Relaxed surfaces of SbScO3 (Pnma)

Miller indices refer to the conventional cell with roughly a = 6.1 Å, b = 7.8 Å, c = 5.4 Å. A slab's termination, or an adsorbate's site, needn't be the most stable one. Unless it was free, the lattice is the bulk crystal's, which may come from another functional.

A (001) slab (24 O, 8 Sb and 8 Sc atoms), relaxed in r2SCAN:
40
Lattice="6.0002 0 0 0 7.9156 0 0 0 24.7032" pbc="T T F"
O 1.299 0.558 7.534
O 1.299 3.399 7.534
O 3.288 5.937 7.737
Sb 0.03 1.979 7.943
Sb 5.285 5.937 7.873
Sc 2.83 3.961 8.521
Sc 2.83 7.913 8.521
O 4.985 4.421 9.11
O 4.985 7.452 9.11
O 3.279 1.979 9.207
O 0.183 1.979 10.007
O 1.864 4.501 10.207
O 1.864 7.373 10.207
Sc 5.979 0.023 10.869
Sc 5.979 3.935 10.869
Sb 3.141 5.937 11.027
Sb 2.915 1.979 11.166
O 5.768 5.937 11.734
O 4.101 0.455 11.823
O 4.101 3.503 11.823
O 1.101 0.455 12.88
O 1.101 3.503 12.88
O 2.767 5.937 12.969
Sb 5.916 1.979 13.537
Sb 0.14 5.937 13.676
Sc 2.979 0.023 13.834
Sc 2.979 3.935 13.834
O 4.864 4.501 14.496
O 4.864 7.373 14.496
O 3.183 1.979 14.696
O 0.279 1.979 15.496
O 1.984 4.421 15.594
O 1.984 7.452 15.594
Sc 5.83 3.961 16.182
Sc 5.83 7.913 16.182
Sb 3.031 1.979 16.76
Sb 2.285 5.937 16.83
O 0.288 5.937 16.966
O 4.299 0.558 17.169
O 4.299 3.399 17.169

A (010) slab (24 O, 8 Sb and 8 Sc atoms), relaxed in r2SCAN:
40
Lattice="5.4061 0 0 0 6.0002 0 0 0 30.7312" pbc="T T F"
Sb 5.094 3.062 7.34
O 1.573 3.04 7.725
O 4.271 4.441 8.564
O 4.493 1.739 8.715
Sc 2.681 2.91 9.336
Sc 5.385 5.963 9.481
O 1.854 1.044 9.898
O 1.062 4.269 10.12
O 4.652 0.2 11.353
Sb 0.117 2.977 11.401
O 3.508 3.24 11.39
Sb 2.575 5.916 11.441
O 1.817 1.161 12.921
O 0.835 4.12 12.951
Sc 5.382 0.042 13.397
Sc 2.728 3.037 13.369
O 4.549 1.93 13.854
O 3.553 4.939 13.88
Sb 5.342 3.151 15.347
Sb 2.767 0.151 15.384
O 1.938 2.831 15.367
O 0.765 5.831 15.364
O 4.556 1.939 16.851
O 3.56 4.93 16.877
Sc 2.727 3.042 17.335
Sc 5.381 0.037 17.362
O 1.868 1.12 17.78
O 0.886 4.161 17.81
O 4.601 0.24 19.341
Sb 0.128 2.916 19.29
Sb 2.586 5.977 19.331
O 3.457 3.2 19.378
O 1.641 1.269 20.611
O 0.849 4.045 20.833
Sc 2.724 2.963 21.25
Sc 0.022 5.91 21.395
O 3.616 4.739 22.017
O 3.838 1.441 22.168
O 1.13 0.04 23.006
Sb 3.015 0.062 23.391

A (101) slab (36 O, 12 Sb and 12 Sc atoms), relaxed in r2SCAN with the first 28 atoms held:
60
Lattice="7.9156 0 0 0 8.0764 0 0 0 27.2185" pbc="T T F"
Sb 1.979 5.453 11.466
O 4.438 6.814 11.493
O 7.436 6.814 11.493
Sb 5.937 1.253 11.612
Sb 1.979 1.526 11.59
O 0.48 4.042 11.71
O 3.478 4.042 11.71
Sb 5.937 5.403 11.736
O 5.937 2.829 12.89
O 0.48 1.138 12.968
O 3.478 1.138 12.968
O 1.979 6.561 13.166
Sc 0 3.199 13.609
Sc 3.958 3.199 13.609
Sc 0 7.237 13.609
Sc 3.958 7.237 13.609
O 5.937 7.914 14.052
O 1.979 3.569 14.328
O 4.438 5.26 14.25
O 7.436 5.26 14.25
Sb 1.979 0.996 15.483
O 4.438 2.356 15.509
O 7.436 2.356 15.509
Sb 5.937 4.872 15.629
Sb 1.979 5.145 15.606
O 0.48 7.661 15.726
O 3.478 7.661 15.726
Sb 5.937 0.945 15.752
Sb 1.979 1.426 7.314
Sb 1.979 6.151 7.641
O 0.718 8.054 7.744
O 3.24 8.054 7.744
O 1.979 2.789 8.802
O 0.557 5.571 8.927
O 3.401 5.571 8.927
O 5.937 7.5 9.213
Sc 4.092 7.616 9.588
Sc 7.782 7.616 9.588
Sc 3.959 3.627 9.746
Sc 7.915 3.627 9.746
O 5.937 4.287 9.983
O 4.446 1.73 10.219
O 7.428 1.73 10.219
O 1.979 8.002 10.471
O 5.937 6.473 16.748
O 0.488 4.668 17
O 3.47 4.668 17
O 1.979 2.111 17.236
Sc 0.001 2.771 17.472
Sc 3.957 2.771 17.472
Sc 0.134 6.859 17.631
Sc 3.824 6.859 17.631
O 1.979 6.974 18.006
O 4.515 0.827 18.291
O 7.358 0.827 18.291
O 5.937 3.609 18.417
O 4.676 6.42 19.475
O 7.197 6.42 19.475
Sb 5.937 0.247 19.578
Sb 5.937 4.972 19.905

A (110) slab (36 O, 12 Sb and 12 Sc atoms), relaxed in r2SCAN:
60
Lattice="5.4061 0 0 0 9.9327 0 0 0 29.4188" pbc="T T F"
Sb 2.647 8.495 7.425
O 2.539 0.505 7.68
O 4.546 8.353 7.804
O 3.621 5.761 8.271
Sc 5.241 6.776 8.808
Sc 2.608 1.763 9.135
O 1.867 7.937 9.261
O 0.797 4.985 9.578
Sb 0.057 0.022 9.793
O 0.76 2.014 9.917
O 3.572 3.389 9.875
Sb 2.757 5.299 9.953
O 3.551 0.345 10.272
O 4.58 7.562 10.583
Sc 5.373 3.626 10.978
Sc 2.679 8.552 11.153
O 0.828 9.595 11.65
O 1.883 6.906 12.201
Sb 2.592 2.008 12.324
O 1.824 3.903 12.315
O 4.57 5.138 12.336
O 4.594 2.194 12.496
Sb 5.304 7.05 12.493
O 3.518 9.363 12.96
Sc 5.35 0.451 13.463
Sc 2.682 5.422 13.484
O 1.829 1.532 14.141
Sb 0.048 3.796 14.568
O 0.813 5.742 14.641
O 0.745 8.716 14.555
O 3.516 6.944 14.777
O 3.448 3.971 14.864
Sb 2.751 8.89 14.851
O 4.532 1.222 15.278
Sc 5.385 7.264 15.935
Sc 2.647 2.303 15.956
O 0.815 3.323 16.458
O 1.891 0.56 16.923
Sb 2.601 5.636 16.925
Sb 5.295 0.746 17.095
O 1.867 7.548 17.083
O 4.527 8.784 17.104
O 4.586 5.78 17.218
O 3.531 3.092 17.768
Sc 5.382 4.135 18.266
Sc 2.67 9.06 18.441
O 1.877 5.125 18.836
O 0.848 2.409 19.147
O 3.463 0.74 19.501
Sb 0.054 7.388 19.466
O 0.869 9.298 19.544
Sb 2.76 2.731 19.626
O 3.5 7.702 19.841
O 4.57 4.749 20.157
Sc 5.311 0.99 20.284
Sc 2.538 5.91 20.611
O 0.918 6.926 21.148
O 1.843 4.333 21.615
O 5.242 2.249 21.738
Sb 5.35 4.191 21.994

A (111) slab (36 O, 12 Sb and 12 Sc atoms), relaxed in r2SCAN with the first 23 atoms held:
60
Lattice="8.0764 0 0 3.6186 8.8762 0 0 0 25.5485" pbc="T T F"
O 6.435 1.85 10.935
Sb 6.242 7.976 10.922
Sb 10.169 7.92 11.032
O 3.781 3.276 11.437
O 2.481 5.96 11.582
O 4.034 0.326 11.817
Sc 4.458 5.242 11.937
Sc 8.496 5.242 11.937
O 1.263 1.281 12.058
O 6.435 4.523 12.292
O 5.134 7.207 12.438
Sb 6.823 2.563 12.842
O 10.557 8.633 12.939
Sb 2.674 2.507 12.953
O 9.339 3.954 13.414
O 8.126 6.681 13.474
Sc 4.458 8.771 13.728
Sc 8.496 8.771 13.728
O 5.247 1.985 13.982
O 4.034 4.712 14.042
O 2.816 0.033 14.517
Sb 2.623 6.159 14.503
Sb 6.55 6.103 14.613
Sb 1.751 1.457 7.377
O 4.974 8.477 7.457
O 6.582 5.931 7.873
O 8.194 2.064 8.211
O 10.248 6.69 8.389
Sc 8.278 7 8.506
Sc 4.071 7.135 8.547
O 4.496 0.002 8.764
O 4.733 3.219 8.798
Sb 6.287 4.474 9.146
O 2.48 1.852 9.365
Sb 2.693 3.918 9.592
O 4.823 5.67 9.948
Sc 4.604 1.504 9.958
O 3.722 8.476 10.072
Sc 8.406 1.759 10.17
O 7.683 6.509 10.51
O 9.035 3.692 10.668
O 8.321 1.436 15.069
O 4.05 7.346 15.291
Sc 4.602 3.364 15.524
Sc 9.112 3.39 15.547
O 7.158 4.308 15.489
O 9.307 8.206 15.523
O 2.856 2.473 15.946
O 9.82 5.296 16.08
Sb 3.163 0.496 16.489
O 6.987 6.854 16.557
O 4.86 4.962 16.844
Sb 7.534 1.055 16.884
O 5.788 2.506 16.972
Sc 9.112 6.985 16.993
Sc 4.456 6.938 17.221
O 1.43 0.078 17.304
O 8.356 2.845 17.368
Sb 6.669 4.198 17.524
O 10.79 7.156 17.98

A (201) slab (48 O, 16 Sb and 16 Sc atoms), relaxed in r2SCAN:
80
Lattice="7.9156 0 0 0 12.3655 0 0 0 25.393" pbc="T T F"
O 5.322 1.183 7.159
Sc 3.958 0.041 7.875
Sb 5.808 6.137 8.026
O 7.641 3.475 8.31
O 5.921 8.151 8.33
Sb 1.502 2.508 8.351
O 4.77 3.899 8.406
O 4.585 10.691 8.635
Sb 5.873 2.303 8.714
O 0.012 6.371 8.735
O 7.54 10.555 8.723
O 3.905 6.51 8.78
Sc 7.887 8.341 8.979
Sc 3.956 8.538 8.995
O 1.93 9.154 9.016
Sb 1.416 11.151 9.332
O 0.678 1.112 9.442
O 3.569 1.13 9.38
O 1.981 3.934 9.654
Sc 3.9 4.662 10.026
Sc 0.071 4.758 10.036
O 5.939 5.616 10.161
Sb 5.987 10.779 10.168
O 6.009 0.316 10.832
O 7.434 8.334 10.944
O 4.458 8.405 10.93
O 0.611 11.264 11.137
O 4.513 3.117 11.314
O 7.438 3.109 11.286
Sb 2.033 7.059 11.252
Sc 3.963 0.837 11.359
Sc 0.046 0.954 11.358
O 3.635 11.206 11.468
Sb 5.899 7.05 11.633
O 0.562 5.823 11.879
O 3.542 5.907 11.93
O 2.027 1.492 12.115
O 2.047 8.627 12.479
Sc 3.96 9.645 12.583
Sb 5.978 3.145 12.695
Sb 2.02 3.397 12.698
Sc 0.002 9.263 12.81
O 6.005 10.281 12.914
O 5.985 5.05 13.278
O 7.499 0.636 13.463
O 4.52 0.72 13.514
Sb 1.941 11.858 13.76
O 7.593 7.702 13.925
Sc 4.003 5.589 14.035
Sc 0.005 5.706 14.034
O 0.555 3.426 14.079
O 3.48 3.433 14.107
Sb 5.99 11.849 14.141
O 4.569 7.644 14.256
O 3.476 10.574 14.449
O 0.5 10.503 14.463
O 2.051 6.226 14.561
O 1.981 0.926 15.232
Sb 2.029 8.129 15.225
Sc 4.029 1.784 15.357
Sc 7.857 1.88 15.367
O 5.939 2.609 15.739
O 4.636 5.431 15.951
O 7.526 5.413 16.013
Sb 5.374 7.757 16.061
O 5.888 9.754 16.377
Sc 7.914 10.37 16.398
Sc 3.929 10.567 16.414
O 7.863 0.033 16.613
O 3.97 0.171 16.658
Sb 1.916 4.24 16.679
O 3.582 8.353 16.67
O 0.628 8.217 16.758
O 0.812 2.643 16.987
Sb 5.46 4.034 17.042
O 3.683 3.067 17.083
O 1.963 10.757 17.063
Sb 1.85 0.405 17.367
Sc 0 6.501 17.518
O 1.364 5.36 18.234

A (201) slab (72 O, 24 Sb and 24 Sc atoms), relaxed in r2SCAN:
120
Lattice="7.9156 0 0 0 12.3655 0 0 0 30.6395" pbc="T T F"
O 4.929 0.967 6.937
Sc 3.724 12.168 7.853
Sb 5.846 6.088 8.008
Sb 1.421 2.53 8.327
O 7.649 3.517 8.329
O 5.863 8.072 8.265
O 4.602 3.642 8.388
Sb 5.606 1.989 8.513
O 7.634 10.403 8.528
O 4.388 10.517 8.642
O 7.883 6.37 8.716
O 3.901 6.404 8.794
Sc 7.808 8.386 8.932
Sc 3.923 8.453 8.991
O 1.921 9.023 9.148
Sb 1.35 11.012 9.318
O 3.864 0.985 9.388
O 0.749 1.089 9.476
O 1.974 3.897 9.689
Sc 3.902 4.597 9.955
Sc 0.033 4.691 9.958
O 5.929 5.525 10.116
Sb 5.645 10.84 10.422
O 7.422 8.342 10.939
O 4.525 8.43 10.937
O 6.008 0.398 11.045
O 0.607 11.152 11.173
O 4.49 3.071 11.333
O 7.454 3.093 11.305
Sb 2.009 6.981 11.26
Sc 0.07 0.944 11.353
Sc 3.971 0.905 11.447
O 3.87 11.143 11.419
Sb 5.945 7.034 11.579
O 0.516 5.832 11.972
O 3.506 5.857 11.998
O 2.044 1.504 12.095
O 2.029 8.604 12.444
Sb 2.038 3.413 12.635
Sc 0.1 9.468 12.629
Sb 5.99 3.126 12.701
Sc 3.933 9.483 12.733
O 6.047 10.267 12.771
O 5.984 5.043 13.447
O 7.556 0.697 13.494
O 4.503 0.757 13.534
Sb 2.018 11.819 13.834
O 4.524 7.823 13.93
O 7.461 7.831 13.892
Sc 0.05 5.603 14.032
Sc 4.009 5.602 14.046
O 0.573 3.499 14.078
O 3.496 3.503 14.09
Sb 6.02 11.844 14.106
O 0.545 10.548 14.526
O 2.03 6.222 14.608
O 3.517 10.555 14.558
O 2.038 0.988 15.101
Sc 0.064 1.821 15.313
Sc 4.022 1.81 15.326
Sb 6.005 7.885 15.34
Sb 2.047 8.111 15.299
O 5.996 2.643 15.539
O 5.988 9.775 16.032
O 4.503 5.448 16.113
O 7.475 5.441 16.081
O 7.454 0.128 16.55
Sb 2.062 4.152 16.533
O 4.53 0.131 16.562
Sc 0.051 10.395 16.593
Sc 4.008 10.393 16.607
O 0.566 8.173 16.709
O 3.504 8.166 16.747
Sb 5.975 4.177 16.805
O 0.545 2.874 17.106
O 3.598 2.934 17.145
O 2.026 10.954 17.193
Sb 2.032 0.505 17.938
O 2.089 5.729 17.869
Sc 7.891 6.513 17.907
Sb 5.996 0.218 18.005
Sc 4.058 6.529 18.01
O 5.987 7.393 18.195
O 6.001 2.127 18.545
O 7.464 10.14 18.641
O 4.474 10.164 18.667
Sb 1.987 8.962 19.06
Sc 0.014 2.726 19.193
O 7.828 4.853 19.22
O 3.496 0.538 19.334
O 0.532 0.56 19.307
Sc 4.028 2.687 19.286
Sb 5.967 9.015 19.38
O 4.564 4.845 19.467
O 2.05 3.233 19.595
O 0.567 7.567 19.702
O 3.464 7.654 19.7
Sb 1.688 5.156 20.218
O 1.971 10.472 20.524
Sc 3.991 11.305 20.681
Sc 7.86 11.399 20.685
O 5.931 12.099 20.951
O 4.707 2.542 21.163
O 7.822 2.646 21.252
Sb 5.308 4.984 21.322
O 5.879 6.973 21.491
Sc 7.881 7.543 21.649
Sc 3.85 7.61 21.708
O 7.858 9.592 21.846
O 3.926 9.626 21.923
O 0.43 5.479 21.998
Sb 1.648 1.642 22.127
O 3.676 5.593 22.111
O 3.691 0.114 22.311
Sb 5.379 1.101 22.312
O 0.644 12.354 22.251
O 1.905 7.925 22.374
Sb 1.888 9.908 22.632
Sc 7.682 3.829 22.786
O 0.971 2.664 23.702

A (120) slab (48 O, 16 Sb and 16 Sc atoms), relaxed in r2SCAN:
80
Lattice="5.4061 0 0 0 14.3759 0 0 0 27.7521" pbc="T T F"
O 2.583 1.111 7.498
O 4.368 8.994 7.718
Sb 2.621 13.58 7.846
Sb 2.983 6.34 8.061
O 1.151 5.784 8.301
Sc 2.751 9.975 8.27
O 4.479 13.363 8.315
O 3.685 4.435 8.404
Sc 2.602 2.762 8.527
O 0.879 10.749 8.586
O 0.709 3.087 9.164
O 2.03 8.411 9.317
Sb 0.007 9.083 9.388
Sc 5.379 5.01 9.641
Sb 0.041 1.241 9.701
O 3.674 10.95 9.707
Sc 0.014 12.297 9.694
O 1.879 13.501 9.769
O 3.951 6.584 9.881
O 3.536 1.692 10.029
O 1.614 5.735 11.011
O 4.588 13.567 11.22
Sc 2.618 7.519 11.253
O 0.792 10.916 11.319
Sc 2.708 0.313 11.409
Sb 2.573 3.983 11.428
O 0.848 1.494 11.564
O 4.57 4.131 11.586
Sb 2.766 11.209 11.6
O 3.502 9.367 12.052
O 0.803 8.144 12.366
O 3.53 1.648 12.833
Sc 5.348 2.781 13.021
Sb 0.035 6.331 12.997
Sc 5.39 9.952 12.976
O 1.904 13.473 12.956
O 3.394 6.606 13.1
Sb 5.31 13.704 13.175
O 1.818 3.994 13.28
O 4.57 11.845 13.737
O 1.867 10.695 14.015
O 4.521 4.17 14.472
Sb 2.607 8.836 14.577
O 0.691 1.557 14.652
Sc 2.645 5.382 14.731
Sb 2.739 1.832 14.755
O 4.607 9.067 14.796
Sc 2.687 12.587 14.776
O 0.827 6.516 14.92
O 3.506 0.019 15.386
O 0.799 13.173 15.7
O 1.867 4.032 16.166
O 3.551 6.669 16.188
Sb 0.063 11.331 16.152
Sb 5.276 4.181 16.325
Sc 0.005 7.85 16.343
O 3.495 11.623 16.434
Sc 5.321 0.644 16.499
O 1.885 8.973 16.532
O 4.317 2.428 16.741
O 0.833 6.471 17.723
O 1.248 1.579 17.871
O 4.582 9.039 17.983
O 0.971 11.589 18.045
Sc 2.676 3.153 18.111
Sb 2.744 6.923 18.052
Sc 2.717 10.242 18.058
Sb 2.71 13.456 18.364
O 4.733 14.128 18.435
O 3.412 5.076 18.588
Sc 5.305 5.402 19.225
O 3.582 11.79 19.166
O 0.982 3.729 19.348
O 1.776 9.176 19.437
O 3.854 2.379 19.451
Sc 0.048 12.565 19.482
Sb 0.28 1.823 19.691
Sb 5.324 8.959 19.907
O 1.665 13.545 20.034
O 5.286 7.052 20.254

A (100) slab (24 O, 8 Sb and 8 Sc atoms), relaxed in r2SCAN:
40
Lattice="5.4061 0 0 0 7.9156 0 0 0 26.1047" pbc="T T F"
O 4.434 0.452 7.651
O 4.434 3.506 7.651
O 1.924 1.979 8.205
Sb 0.049 5.937 8.289
Sb 5.309 1.979 8.605
Sc 2.79 0.089 8.696
Sc 2.79 3.869 8.696
O 3.506 5.937 8.694
O 0.824 4.532 9.589
O 0.824 7.342 9.589
O 3.54 0.493 10.528
O 3.54 3.465 10.528
O 0.823 1.979 11.408
Sc 0.025 0.003 11.473
Sc 0.025 3.955 11.473
Sb 2.633 5.937 11.48
Sb 2.789 1.979 11.819
O 4.646 5.937 11.763
O 1.876 4.425 12.668
O 1.876 7.449 12.668
O 4.579 0.467 13.436
O 4.579 3.491 13.436
O 1.943 1.979 14.341
Sb 0.086 5.937 14.286
Sb 5.336 1.979 14.625
Sc 2.728 3.961 14.632
Sc 2.728 7.913 14.632
O 3.526 5.937 14.697
O 0.837 4.451 15.577
O 0.837 7.423 15.577
O 3.527 0.574 16.516
O 3.527 3.384 16.516
O 0.803 1.979 17.411
Sc 0.087 4.047 17.408
Sc 0.087 7.826 17.408
Sb 2.606 5.937 17.5
Sb 2.752 1.979 17.816
O 4.627 5.937 17.9
O 1.731 4.41 18.454
O 1.731 7.464 18.454
